Relaxed surfaces of NbTaC2 (R-3m)

Miller indices refer to the conventional cell with roughly a = 3.2 Å, c = 15.5 Å. A slab's termination, or an adsorbate's site, needn't be the most stable one. Unless it was free, the lattice is the bulk crystal's, which may come from another functional.

A (10-14) slab (8 C, 4 Nb and 4 Ta atoms), relaxed in RPBE:
16
Lattice="3.1816 0 0 0 6.3652 0 0 0 21.6742" pbc="T T F"
C 0 3.2 7.405
C 0 6.355 7.425
Nb 1.591 1.6 7.613
Ta 1.591 4.774 7.599
C 1.591 4.791 9.65
C 1.591 1.577 9.68
Ta 0 0.009 9.783
Nb 0 3.175 9.782
Ta 1.591 1.585 11.891
Nb 1.591 4.784 11.892
C 0 0.017 11.994
C 0 3.169 12.024
Ta 0 3.186 14.075
Nb 0 6.36 14.061
C 1.591 1.604 14.249
C 1.591 4.759 14.269

A (10-14) slab with CO added as an adsorbate (17 C, 8 Nb, 1 O and 8 Ta atoms), relaxed in RPBE with the first 16 atoms held:
34
Lattice="6.3632 0 0 0 6.3652 0 0 0 21.6742" pbc="T T F"
C 0 3.2 6.155
C 3.182 3.2 6.155
C 0 6.355 6.175
C 3.182 6.355 6.175
Ta 1.591 4.774 6.349
Ta 4.772 4.774 6.349
Nb 1.591 1.6 6.363
Nb 4.772 1.6 6.363
C 1.591 1.577 8.43
C 4.772 1.577 8.43
C 1.591 4.791 8.4
C 4.772 4.791 8.4
Ta 0 0.009 8.533
Ta 3.182 0.009 8.533
Nb 0 3.175 8.532
Nb 3.182 3.175 8.532
C 0 0.019 10.747
C 3.181 0.011 10.738
Ta 1.551 1.63 10.658
Ta 4.812 1.63 10.657
C 0 3.164 10.724
Nb 1.534 4.734 10.66
Nb 4.829 4.734 10.659
C 3.181 3.172 10.775
Nb 6.362 0.002 12.811
Ta 3.182 3.181 12.821
Nb 3.182 6.359 12.792
Ta 6.362 3.189 12.932
C 1.602 1.592 12.993
C 4.76 1.592 12.992
C 1.6 4.769 13.012
C 4.762 4.769 13.011
C 0.004 3.184 15.144
O 0.01 3.19 16.297

A (10-14) slab with CO added as an adsorbate (17 C, 8 Nb, 1 O and 8 Ta atoms), relaxed in RPBE with the first 16 atoms held:
34
Lattice="6.3632 0 0 0 6.3652 0 0 0 21.6742" pbc="T T F"
C 0 3.2 6.155
C 3.182 3.2 6.155
C 0 6.355 6.175
C 3.182 6.355 6.175
Ta 1.591 4.774 6.349
Ta 4.772 4.774 6.349
Nb 1.591 1.6 6.363
Nb 4.772 1.6 6.363
C 1.591 1.577 8.43
C 4.772 1.577 8.43
C 1.591 4.791 8.4
C 4.772 4.791 8.4
Ta 0 0.009 8.533
Ta 3.182 0.009 8.533
Nb 0 3.175 8.532
Nb 3.182 3.175 8.532
C 0 0.019 10.704
C 3.182 0.011 10.748
Ta 1.555 1.547 10.66
Ta 4.808 1.548 10.66
Nb 1.54 4.821 10.666
Nb 4.824 4.821 10.665
C 0 3.164 10.781
C 3.182 3.171 10.765
Ta 3.182 3.183 12.808
Ta 6.362 3.174 12.828
Nb 3.183 6.362 12.813
Nb 6.362 6.351 12.922
C 1.602 1.613 12.996
C 4.761 1.612 12.996
C 1.602 4.746 13.014
C 4.762 4.746 13.014
C 6.361 6.316 15.151
O 6.36 6.277 16.303
